Relaxed structures from a DFT study of CH3F adsorbed on Ir(211)

They can include metastable forms and reference structures, such as a clean host or a free molecule. Learned potentials proposed many of the starting structures, and made any amorphous part.

A slab (CFH3Ir72), relaxed in rev-vdW-DF2 with the first 36 atoms held:
77
Lattice="10.5678 0 0 -2.1136 10.3543 0 0 0 25" pbc="T T F"
Ir 9.511 0.863 6
Ir 7.397 2.589 6
Ir 5.284 4.314 6
Ir 3.17 6.04 6
Ir 1.057 7.766 6
Ir -1.057 9.492 6
Ir 3.523 0 6.788
Ir 1.409 1.726 6.788
Ir -0.705 3.451 6.788
Ir 7.75 5.177 6.788
Ir 5.636 6.903 6.788
Ir 3.523 8.629 6.788
Ir 5.988 0.863 7.575
Ir 3.875 2.589 7.575
Ir 1.761 4.314 7.575
Ir -0.352 6.04 7.575
Ir 8.102 7.766 7.575
Ir 5.988 9.492 7.575
Ir 0 0 8.363
Ir 8.454 1.726 8.363
Ir 6.341 3.451 8.363
Ir 4.227 5.177 8.363
Ir 2.114 6.903 8.363
Ir 0 8.629 8.363
Ir 2.466 0.863 9.151
Ir 0.352 2.589 9.151
Ir 8.806 4.314 9.151
Ir 6.693 6.04 9.151
Ir 4.579 7.766 9.151
Ir 2.466 9.492 9.151
Ir 7.045 0 9.938
Ir 4.932 1.726 9.938
Ir 2.818 3.451 9.938
Ir 0.705 5.177 9.938
Ir -1.409 6.903 9.938
Ir 7.045 8.629 9.938
Ir 9.496 0.843 10.72
Ir 7.381 2.57 10.72
Ir 5.27 4.296 10.719
Ir 3.156 6.022 10.719
Ir 1.042 7.748 10.719
Ir -1.071 9.474 10.719
Ir 1.387 1.7 11.453
Ir 9.841 3.424 11.454
Ir 7.729 5.15 11.453
Ir 5.616 6.876 11.451
Ir 3.5 8.601 11.456
Ir 1.387 10.329 11.451
Ir 6 0.86 12.27
Ir 3.881 2.593 12.251
Ir 1.765 4.321 12.252
Ir -0.347 6.045 12.252
Ir 8.105 7.773 12.251
Ir 5.984 9.502 12.269
Ir 8.458 1.73 13.143
Ir 10.565 -0.001 13.151
Ir 6.341 3.448 13.151
Ir 4.226 5.176 13.151
Ir 2.112 6.901 13.152
Ir -0.001 8.627 13.151
Ir 2.449 0.847 13.774
Ir 0.342 2.576 13.776
Ir 8.796 4.302 13.776
Ir 6.681 6.02 13.774
Ir 4.572 7.744 13.774
Ir 2.446 9.479 13.774
Ir 4.854 1.663 14.495
Ir 2.758 3.377 14.497
Ir 0.643 5.102 14.499
Ir 9.098 6.829 14.497
Ir 6.999 8.54 14.495
Ir 4.878 10.288 14.512
F 4.709 10.073 16.954
H 4.31 8.071 17.102
H 2.877 9.171 17.098
C 3.897 9.018 17.47
H 3.95 9.091 18.562

A slab (CFH3Ir72), relaxed in rev-vdW-DF2 with the first 36 atoms held:
77
Lattice="10.5678 0 0 -2.1136 10.3543 0 0 0 25" pbc="T T F"
Ir 9.511 0.863 6
Ir 7.397 2.589 6
Ir 5.284 4.314 6
Ir 3.17 6.04 6
Ir 1.057 7.766 6
Ir -1.057 9.492 6
Ir 3.523 0 6.788
Ir 1.409 1.726 6.788
Ir -0.705 3.451 6.788
Ir 7.75 5.177 6.788
Ir 5.636 6.903 6.788
Ir 3.523 8.629 6.788
Ir 5.988 0.863 7.575
Ir 3.875 2.589 7.575
Ir 1.761 4.314 7.575
Ir -0.352 6.04 7.575
Ir 8.102 7.766 7.575
Ir 5.988 9.492 7.575
Ir 0 0 8.363
Ir 8.454 1.726 8.363
Ir 6.341 3.451 8.363
Ir 4.227 5.177 8.363
Ir 2.114 6.903 8.363
Ir 0 8.629 8.363
Ir 2.466 0.863 9.151
Ir 0.352 2.589 9.151
Ir 8.806 4.314 9.151
Ir 6.693 6.04 9.151
Ir 4.579 7.766 9.151
Ir 2.466 9.492 9.151
Ir 7.045 0 9.938
Ir 4.932 1.726 9.938
Ir 2.818 3.451 9.938
Ir 0.705 5.177 9.938
Ir -1.409 6.903 9.938
Ir 7.045 8.629 9.938
Ir 9.496 0.845 10.718
Ir 7.384 2.571 10.719
Ir 5.269 4.297 10.719
Ir 3.156 6.022 10.718
Ir 1.042 7.745 10.718
Ir -1.074 9.473 10.718
Ir 1.387 1.699 11.454
Ir 9.842 3.426 11.454
Ir 7.727 5.149 11.455
Ir 5.615 6.877 11.454
Ir 3.501 8.602 11.453
Ir 1.387 10.327 11.454
Ir 5.992 0.87 12.252
Ir 3.881 2.594 12.252
Ir 1.766 4.322 12.252
Ir -0.358 6.05 12.266
Ir 8.113 7.762 12.266
Ir 5.995 9.498 12.252
Ir 0.003 8.633 13.136
Ir 8.453 1.727 13.15
Ir 6.339 3.449 13.152
Ir 4.229 5.176 13.15
Ir 2.111 6.902 13.155
Ir 8.453 10.352 13.155
Ir 2.456 0.85 13.776
Ir 0.341 2.568 13.775
Ir 8.795 4.3 13.776
Ir 6.681 6.026 13.776
Ir 4.562 7.75 13.775
Ir 2.455 9.479 13.776
Ir 4.87 1.651 14.499
Ir 2.757 3.377 14.497
Ir 0.655 5.088 14.493
Ir 9.117 6.852 14.514
Ir 6.968 8.562 14.493
Ir 4.871 10.279 14.498
H 0.812 8.277 16.69
H -0.619 9.38 16.697
F -1.02 7.379 16.887
C -0.161 8.492 17.149
H -0.089 8.578 18.239

A slab (CFH3Ir72), relaxed in rev-vdW-DF2 with the first 36 atoms held:
77
Lattice="10.5678 0 0 -2.1136 10.3543 0 0 0 25" pbc="T T F"
Ir 9.511 0.863 6
Ir 7.397 2.589 6
Ir 5.284 4.314 6
Ir 3.17 6.04 6
Ir 1.057 7.766 6
Ir -1.057 9.492 6
Ir 3.523 0 6.788
Ir 1.409 1.726 6.788
Ir -0.705 3.451 6.788
Ir 7.75 5.177 6.788
Ir 5.636 6.903 6.788
Ir 3.523 8.629 6.788
Ir 5.988 0.863 7.575
Ir 3.875 2.589 7.575
Ir 1.761 4.314 7.575
Ir -0.352 6.04 7.575
Ir 8.102 7.766 7.575
Ir 5.988 9.492 7.575
Ir 0 0 8.363
Ir 8.454 1.726 8.363
Ir 6.341 3.451 8.363
Ir 4.227 5.177 8.363
Ir 2.114 6.903 8.363
Ir 0 8.629 8.363
Ir 2.466 0.863 9.151
Ir 0.352 2.589 9.151
Ir 8.806 4.314 9.151
Ir 6.693 6.04 9.151
Ir 4.579 7.766 9.151
Ir 2.466 9.492 9.151
Ir 7.045 0 9.938
Ir 4.932 1.726 9.938
Ir 2.818 3.451 9.938
Ir 0.705 5.177 9.938
Ir -1.409 6.903 9.938
Ir 7.045 8.629 9.938
Ir 9.496 0.846 10.719
Ir 7.383 2.57 10.718
Ir 5.27 4.294 10.718
Ir 3.153 6.022 10.718
Ir 1.042 7.748 10.718
Ir -1.071 9.473 10.719
Ir 1.386 1.698 11.455
Ir 9.842 3.426 11.454
Ir 7.728 5.15 11.453
Ir 5.614 6.875 11.454
Ir 3.501 8.602 11.453
Ir 1.388 10.328 11.454
Ir 5.993 0.87 12.252
Ir 3.869 2.598 12.266
Ir 1.771 4.311 12.266
Ir -0.346 6.046 12.252
Ir 8.106 7.773 12.252
Ir 5.995 9.497 12.252
Ir 4.23 5.18 13.135
Ir 8.456 1.725 13.15
Ir 6.338 3.45 13.155
Ir 2.112 6.9 13.155
Ir -0.001 8.63 13.15
Ir 8.452 10.352 13.152
Ir 2.454 0.848 13.776
Ir 0.34 2.574 13.776
Ir 8.789 4.299 13.775
Ir 6.682 6.028 13.776
Ir 4.569 7.753 13.776
Ir 2.455 9.471 13.775
Ir 4.882 1.636 14.494
Ir 2.776 3.4 14.514
Ir 0.627 5.11 14.494
Ir 9.098 6.828 14.498
Ir 6.984 8.554 14.5
Ir 4.87 10.28 14.498
H 5.073 4.806 16.656
H 3.667 5.939 16.66
F 3.224 3.95 16.878
C 4.109 5.047 17.12
H 4.191 5.145 18.209

A slab (CFH3Ir72), relaxed in rev-vdW-DF2 with the first 36 atoms held:
77
Lattice="10.5678 0 0 -2.1136 10.3543 0 0 0 25" pbc="T T F"
Ir 9.511 0.863 6
Ir 7.397 2.589 6
Ir 5.284 4.314 6
Ir 3.17 6.04 6
Ir 1.057 7.766 6
Ir -1.057 9.492 6
Ir 3.523 0 6.788
Ir 1.409 1.726 6.788
Ir -0.705 3.451 6.788
Ir 7.75 5.177 6.788
Ir 5.636 6.903 6.788
Ir 3.523 8.629 6.788
Ir 5.988 0.863 7.575
Ir 3.875 2.589 7.575
Ir 1.761 4.314 7.575
Ir -0.352 6.04 7.575
Ir 8.102 7.766 7.575
Ir 5.988 9.492 7.575
Ir 0 0 8.363
Ir 8.454 1.726 8.363
Ir 6.341 3.451 8.363
Ir 4.227 5.177 8.363
Ir 2.114 6.903 8.363
Ir 0 8.629 8.363
Ir 2.466 0.863 9.151
Ir 0.352 2.589 9.151
Ir 8.806 4.314 9.151
Ir 6.693 6.04 9.151
Ir 4.579 7.766 9.151
Ir 2.466 9.492 9.151
Ir 7.045 0 9.938
Ir 4.932 1.726 9.938
Ir 2.818 3.451 9.938
Ir 0.705 5.177 9.938
Ir -1.409 6.903 9.938
Ir 7.045 8.629 9.938
Ir 9.496 0.845 10.718
Ir 7.383 2.57 10.719
Ir 5.269 4.297 10.719
Ir 3.156 6.022 10.718
Ir 1.042 7.745 10.718
Ir -1.074 9.473 10.718
Ir 1.387 1.699 11.453
Ir 9.842 3.425 11.454
Ir 7.727 5.149 11.455
Ir 5.615 6.877 11.454
Ir 3.501 8.602 11.453
Ir 1.387 10.327 11.454
Ir 5.992 0.87 12.252
Ir 3.881 2.594 12.252
Ir 1.766 4.322 12.252
Ir -0.358 6.049 12.266
Ir 8.112 7.762 12.266
Ir 5.995 9.497 12.252
Ir 0.003 8.632 13.135
Ir 8.453 1.727 13.15
Ir 6.339 3.449 13.152
Ir 4.229 5.176 13.15
Ir 2.111 6.901 13.155
Ir 8.453 10.352 13.154
Ir 2.456 0.85 13.776
Ir 0.341 2.568 13.775
Ir 8.795 4.299 13.776
Ir 6.681 6.026 13.776
Ir 4.562 7.751 13.775
Ir 2.455 9.479 13.776
Ir 4.87 1.651 14.5
Ir 2.757 3.377 14.498
Ir 0.655 5.088 14.493
Ir 9.116 6.851 14.514
Ir 6.968 8.562 14.494
Ir 4.871 10.279 14.498
H 0.872 8.171 16.663
H -0.494 9.354 16.674
F -1.007 7.38 16.88
C -0.084 8.444 17.129
H 0.002 8.532 18.218

A slab (CFH3Ir72), relaxed in rev-vdW-DF2 with the first 36 atoms held:
77
Lattice="10.5678 0 0 -2.1136 10.3543 0 0 0 25" pbc="T T F"
Ir 9.511 0.863 6
Ir 7.397 2.589 6
Ir 5.284 4.314 6
Ir 3.17 6.04 6
Ir 1.057 7.766 6
Ir -1.057 9.492 6
Ir 3.523 0 6.788
Ir 1.409 1.726 6.788
Ir -0.705 3.451 6.788
Ir 7.75 5.177 6.788
Ir 5.636 6.903 6.788
Ir 3.523 8.629 6.788
Ir 5.988 0.863 7.575
Ir 3.875 2.589 7.575
Ir 1.761 4.314 7.575
Ir -0.352 6.04 7.575
Ir 8.102 7.766 7.575
Ir 5.988 9.492 7.575
Ir 0 0 8.363
Ir 8.454 1.726 8.363
Ir 6.341 3.451 8.363
Ir 4.227 5.177 8.363
Ir 2.114 6.903 8.363
Ir 0 8.629 8.363
Ir 2.466 0.863 9.151
Ir 0.352 2.589 9.151
Ir 8.806 4.314 9.151
Ir 6.693 6.04 9.151
Ir 4.579 7.766 9.151
Ir 2.466 9.492 9.151
Ir 7.045 0 9.938
Ir 4.932 1.726 9.938
Ir 2.818 3.451 9.938
Ir 0.705 5.177 9.938
Ir -1.409 6.903 9.938
Ir 7.045 8.629 9.938
Ir 9.497 0.845 10.718
Ir 7.383 2.568 10.718
Ir 5.267 4.296 10.718
Ir 3.155 6.022 10.718
Ir 1.043 7.748 10.719
Ir -1.072 9.474 10.719
Ir 1.388 1.7 11.454
Ir 9.842 3.425 11.453
Ir 7.727 5.15 11.454
Ir 5.614 6.876 11.453
Ir 3.502 8.603 11.454
Ir 1.386 10.326 11.455
Ir 5.983 0.873 12.266
Ir 3.885 2.585 12.266
Ir 1.768 4.32 12.252
Ir -0.349 6.047 12.252
Ir 8.108 7.771 12.252
Ir 5.993 9.499 12.252
Ir 6.343 3.455 13.135
Ir 0.001 -0.001 13.15
Ir 8.452 1.724 13.154
Ir 4.226 5.174 13.155
Ir 2.112 6.904 13.15
Ir -0.002 8.626 13.152
Ir 2.453 0.849 13.776
Ir 0.334 2.573 13.774
Ir 8.796 4.302 13.776
Ir 6.683 6.027 13.776
Ir 4.568 7.745 13.775
Ir 2.454 9.476 13.776
Ir 4.889 1.673 14.514
Ir 2.74 3.385 14.493
Ir 0.644 5.102 14.498
Ir 9.097 6.828 14.5
Ir 6.984 8.554 14.498
Ir 4.882 10.265 14.494
H 7.175 3.026 16.698
H 5.796 4.192 16.667
F 5.302 2.215 16.885
C 6.207 3.293 17.141
H 6.268 3.395 18.23
